Relaxed point defects in V4C3 (Cmmm)

Each is one defect in a periodic cell, named by the atoms that it adds and removes. Nearby atoms may have rearranged, and its site needn't be the most stable one. Unless it was free, the lattice is the bulk crystal's, which may come from another functional.

One interstitial H atom (C6HV8), relaxed in r2SCAN with the lattice free:
15
Lattice="-5.7815 0 0 2.8907 -4.1124 -2.9122 -2.8907 -4.1124 2.9122" pbc="T T T"
C -0.099 -4.212 -1.498
V -0.099 -2.2 -1.498
C -4.435 -6.268 -0.042
C -1.545 -6.268 -0.042
V -4.486 -4.212 -0.037
V -1.494 -4.212 -0.037
C -4.435 -2.155 -0.042
C -1.545 -2.155 -0.042
V -4.385 -0.099 -0.046
V -1.595 -0.099 -0.046
V -5.881 -6.207 1.414
C -5.881 -4.212 1.415
H -2.99 -4.212 1.415
V -5.881 -2.217 1.415
V -2.99 -2.111 1.415

One interstitial B atom (BC36V48), relaxed in r2SCAN with the lattice free:
85
Lattice="-5.785 -8.2439 0 -5.785 8.2439 0 5.785 0 -8.744" pbc="T T T"
C -4.321 -2.082 -8.742
C 4.321 -2.082 -8.742
C -4.321 2.077 -8.742
C 4.321 2.077 -8.742
V 0 -6.111 -7.279
C 0 -4.125 -7.292
V 0 -2.125 -7.294
V -2.886 -1.991 -7.29
V 2.885 -1.991 -7.29
C -2.866 -0.002 -7.27
C 2.866 -0.002 -7.27
V -2.886 1.986 -7.29
V 2.885 1.986 -7.29
V 0 2.121 -7.294
C 0 4.121 -7.292
V 0 6.107 -7.279
C -1.449 -6.183 -5.837
V -4.399 -4.124 -5.835
V -1.387 -4.124 -5.835
C -4.336 -2.066 -5.837
C -1.449 -2.066 -5.834
C 1.449 -2.066 -5.834
V -7.274 -0.002 -5.846
V -4.297 -0.002 -5.846
V -1.489 -0.002 -5.825
V 1.488 -0.002 -5.825
C -4.336 2.061 -5.837
C -1.449 2.061 -5.834
C 1.449 2.061 -5.834
V -4.399 4.12 -5.835
V -1.387 4.12 -5.835
C -1.449 6.178 -5.837
V -2.886 -6.258 -4.381
C 0 -4.123 -4.379
V -5.785 -2.125 -4.376
V 0 -2.137 -4.392
V -2.9 -1.991 -4.381
C -8.651 -0.002 -4.401
C -2.919 -0.002 -4.401
V -2.9 1.986 -4.381
V -5.785 2.121 -4.376
V 0 2.133 -4.392
C 0 4.119 -4.379
V -2.886 6.253 -4.381
C -4.321 -6.167 -2.929
V -4.403 -4.126 -2.913
V -1.383 -4.123 -2.913
C -7.229 -2.063 -2.925
C -4.342 -2.063 -2.925
C -1.464 -2.082 -2.929
V -7.268 -0.002 -2.927
V -4.303 -0.002 -2.927
V -1.505 -0.002 -2.897
V 1.504 -0.002 -2.897
C -7.229 2.059 -2.925
C -4.342 2.059 -2.925
C -1.464 2.077 -2.929
V -4.403 4.121 -2.913
V -1.383 4.118 -2.913
C -4.321 6.162 -2.929
V -5.785 -6.182 -1.463
C -5.785 -4.11 -1.463
V -5.785 -2.117 -1.463
V -8.653 -2.01 -1.463
V -2.918 -2.01 -1.463
C -8.652 -0.002 -1.463
C -2.919 -0.002 -1.463
B 0 -0.002 -1.463
V -8.653 2.005 -1.463
V -2.918 2.005 -1.463
V -5.785 2.113 -1.463
C -5.785 4.106 -1.463
V -5.785 6.178 -1.463
V -7.168 -4.126 -0.014
V -4.403 -4.126 -0.014
C -7.229 -2.063 -0.002
C -4.342 -2.063 -0.002
V -10.066 -0.002 -0.03
V -7.268 -0.002 0.001
V -4.303 -0.002 0.001
V -1.505 -0.002 -0.03
C -7.229 2.059 -0.002
C -4.342 2.059 -0.002
V -7.168 4.121 -0.014
V -4.403 4.121 -0.014

One interstitial F atom (C36FV48), relaxed in r2SCAN with the lattice free:
85
Lattice="-5.7759 -8.258 0 -5.7759 8.258 0 5.7759 0 -8.761" pbc="T T T"
V -4.186 -0.002 -8.693
V 4.185 -0.002 -8.693
V 0 -6.114 -7.312
C 0 -4.122 -7.306
V 0 -2.132 -7.299
V -2.886 -2.013 -7.303
V 2.885 -2.013 -7.303
C -2.846 -0.002 -7.275
C 2.846 -0.002 -7.275
V -2.886 2.009 -7.303
V 2.885 2.009 -7.303
V 0 2.128 -7.299
C 0 4.118 -7.306
V 0 6.109 -7.312
C -1.44 -6.196 -5.854
C -4.337 -2.066 -5.854
C -4.337 2.062 -5.854
C -1.44 6.192 -5.854
V -4.379 -4.131 -5.847
V -1.397 -4.131 -5.847
C -1.44 -2.066 -5.84
C 1.439 -2.066 -5.84
V -7.281 -0.002 -5.845
V -4.272 -0.002 -5.845
V -1.505 -0.002 -5.848
V 1.504 -0.002 -5.848
C -1.44 2.062 -5.84
C 1.439 2.062 -5.84
V -4.379 4.127 -5.847
V -1.397 4.127 -5.847
V -2.886 -6.249 -4.391
V -5.776 -2.132 -4.395
V 0 -2.149 -4.382
V -2.891 -2.013 -4.391
C -8.622 -0.002 -4.419
C -2.93 -0.002 -4.419
V -2.891 2.009 -4.391
V -5.776 2.128 -4.395
V 0 2.144 -4.382
C -5.776 4.118 -4.388
C 0 4.136 -4.388
V -2.886 6.245 -4.391
V -1.591 -0.002 -3.001
V 1.59 -0.002 -3.001
C -4.338 -6.209 -2.926
V -4.372 -4.114 -2.932
V -1.405 -4.149 -2.932
C -7.216 -2.063 -2.931
C -4.336 -2.063 -2.931
C -1.438 -2.053 -2.926
V -7.262 -0.002 -2.922
V -4.291 -0.002 -2.922
C -1.438 2.049 -2.926
C -7.216 2.059 -2.931
C -4.336 2.059 -2.931
V -4.372 4.109 -2.932
V -1.405 4.144 -2.932
C -4.338 6.205 -2.926
V -5.776 -5.998 -1.466
C -5.776 -4.078 -1.466
V -5.776 -2.13 -1.466
V -8.674 -2.009 -1.466
V -2.879 -2.009 -1.466
C -8.653 -0.002 -1.466
C -2.899 -0.002 -1.466
F 0 -0.002 -1.466
V -8.674 2.004 -1.466
V -2.879 2.004 -1.466
V -5.776 2.126 -1.466
C -5.776 4.073 -1.466
V -5.776 5.993 -1.466
C -4.338 -6.209 -0.007
V -7.181 -4.114 0
V -4.372 -4.114 0
C -7.216 -2.063 -0.002
C -4.336 -2.063 -0.002
C -1.438 -2.053 -0.007
V -7.262 -0.002 -0.011
V -4.291 -0.002 -0.011
C -1.438 2.049 -0.007
C -7.216 2.059 -0.002
C -4.336 2.059 -0.002
V -7.181 4.109 0
V -4.372 4.109 0
C -4.338 6.205 -0.007

One interstitial N atom (C36NV48), relaxed in r2SCAN with the lattice free:
85
Lattice="-5.7714 -8.239 0 -5.7714 8.239 0 5.7714 0 -8.7414" pbc="T T T"
V -1.5 -0.002 -8.734
V 1.499 -0.002 -8.734
C -4.317 2.075 -8.74
C 4.317 2.075 -8.74
C -1.455 6.159 -8.74
C 1.454 6.159 -8.74
V 0 -6.108 -7.277
C 0 -4.12 -7.291
V 0 -2.123 -7.294
V -2.886 -1.986 -7.291
V 2.885 -1.986 -7.291
C -2.872 -0.002 -7.27
C 2.871 -0.002 -7.27
V -2.886 1.982 -7.291
V 2.885 1.982 -7.291
V 0 2.118 -7.294
C 0 4.116 -7.291
V 0 6.104 -7.277
C -1.446 -6.178 -5.834
V -4.385 -4.122 -5.834
V -1.387 -4.122 -5.834
C -4.326 -2.065 -5.834
C -1.446 -2.065 -5.833
C 1.445 -2.065 -5.833
V -7.259 -0.002 -5.839
V -4.285 -0.002 -5.839
V -1.488 -0.002 -5.829
V 1.487 -0.002 -5.829
C -4.326 2.061 -5.834
C -1.446 2.061 -5.833
C 1.445 2.061 -5.833
V -4.385 4.117 -5.834
V -1.387 4.117 -5.834
C -1.446 6.174 -5.834
V -2.886 -6.257 -4.377
C 0 -4.123 -4.376
V -5.772 -2.123 -4.374
V 0 -2.135 -4.39
V -2.886 -1.986 -4.377
C -2.9 -0.002 -4.398
C 2.9 -0.002 -4.398
V -2.886 1.982 -4.377
V -5.772 2.118 -4.374
V 0 2.131 -4.39
C 0 4.119 -4.376
V -2.886 6.253 -4.377
C -4.317 -6.164 -2.928
V -4.391 -4.126 -2.908
V -1.382 -4.118 -2.908
C -7.214 -2.059 -2.924
C -4.329 -2.059 -2.924
C -1.455 -2.08 -2.928
V -7.271 -0.002 -2.933
V -4.273 -0.002 -2.933
V -1.463 -0.002 -2.877
V 1.462 -0.002 -2.877
C -7.214 2.055 -2.924
C -4.329 2.055 -2.924
C -1.455 2.075 -2.928
V -4.391 4.121 -2.908
V -1.382 4.113 -2.908
C -4.317 6.159 -2.928
V -5.772 -6.169 -1.463
C -5.772 -4.106 -1.463
V -5.772 -2.125 -1.463
V -8.636 -2.01 -1.463
V -2.908 -2.01 -1.463
C -8.641 -0.002 -1.463
C -2.902 -0.002 -1.463
N 0 -0.002 -1.463
V -8.636 2.006 -1.463
V -2.908 2.006 -1.463
V -5.772 2.12 -1.463
C -5.772 4.101 -1.463
V -5.772 6.164 -1.463
V -7.153 -4.126 -0.018
V -4.391 -4.126 -0.018
C -7.214 -2.059 -0.002
C -4.329 -2.059 -0.002
V -10.081 -0.002 -0.049
V -1.463 -0.002 -0.049
C -7.214 2.055 -0.002
C -4.329 2.055 -0.002
V -7.153 4.121 -0.018
V -4.391 4.121 -0.018

One interstitial Cl atom (C36ClV48), relaxed in r2SCAN with the lattice free:
85
Lattice="-5.8045 -8.2781 0 -5.8045 8.2781 0 5.8045 0 -8.7788" pbc="T T T"
C -1.441 -2.066 -8.774
C 1.44 -2.066 -8.774
C -1.441 2.061 -8.774
C 1.44 2.061 -8.774
V -4.141 -0.002 -8.702
V 4.14 -0.002 -8.702
V 0 -6.115 -7.323
C 0 -4.129 -7.319
V 0 -2.135 -7.306
V -2.893 -2.015 -7.313
V 2.892 -2.015 -7.313
C -2.826 -0.002 -7.264
C 2.826 -0.002 -7.264
V -2.893 2.01 -7.313
V 2.892 2.01 -7.313
V 0 2.13 -7.306
C 0 4.124 -7.319
V 0 6.111 -7.323
C -1.448 -6.208 -5.872
V -4.411 -4.141 -5.859
V -1.394 -4.141 -5.859
C -4.357 -2.075 -5.872
V -7.312 -0.002 -5.872
V -4.298 -0.002 -5.872
C -4.357 2.07 -5.872
V -4.411 4.137 -5.859
V -1.394 4.137 -5.859
C -1.448 6.203 -5.872
C -1.448 -2.075 -5.846
C 1.447 -2.075 -5.846
V -1.507 -0.002 -5.845
V 1.507 -0.002 -5.845
C -1.448 2.07 -5.846
C 1.447 2.07 -5.846
C -8.631 -0.002 -4.454
C -2.979 -0.002 -4.454
V -2.893 -6.268 -4.405
V 0 -2.167 -4.394
V -5.805 -2.135 -4.411
V -2.912 -2.015 -4.405
V -2.912 2.01 -4.405
V -5.805 2.13 -4.411
V 0 2.163 -4.394
C -5.805 4.124 -4.399
C 0 4.149 -4.399
V -2.893 6.263 -4.405
V -1.664 -0.002 -3.015
V 1.663 -0.002 -3.015
C -4.341 -6.206 -2.939
V -1.399 -4.167 -2.935
V -4.406 -4.116 -2.935
C -7.245 -2.066 -2.943
C -4.364 -2.066 -2.943
C -1.464 -2.077 -2.939
V -7.282 -0.002 -2.939
V -4.328 -0.002 -2.939
C -7.245 2.061 -2.943
C -4.364 2.061 -2.943
C -1.464 2.072 -2.939
V -4.406 4.111 -2.935
V -1.399 4.162 -2.935
C -4.341 6.202 -2.939
V -5.805 -5.969 -1.469
C -5.805 -4.048 -1.469
V -5.805 -2.122 -1.469
V -8.693 -2.024 -1.469
V -2.917 -2.024 -1.469
C -8.649 -0.002 -1.469
C -2.961 -0.002 -1.469
Cl 0 -0.002 -1.469
V -8.693 2.019 -1.469
V -2.917 2.019 -1.469
V -5.805 2.118 -1.469
C -5.805 4.043 -1.469
V -5.805 5.964 -1.469
V -7.204 -4.116 -0.003
V -4.406 -4.116 -0.003
C -10.145 -2.077 0
C -1.464 -2.077 0
V -7.282 -0.002 0
V -4.328 -0.002 0
C -10.145 2.072 0
C -1.464 2.072 0
V -7.204 4.111 -0.003
V -4.406 4.111 -0.003
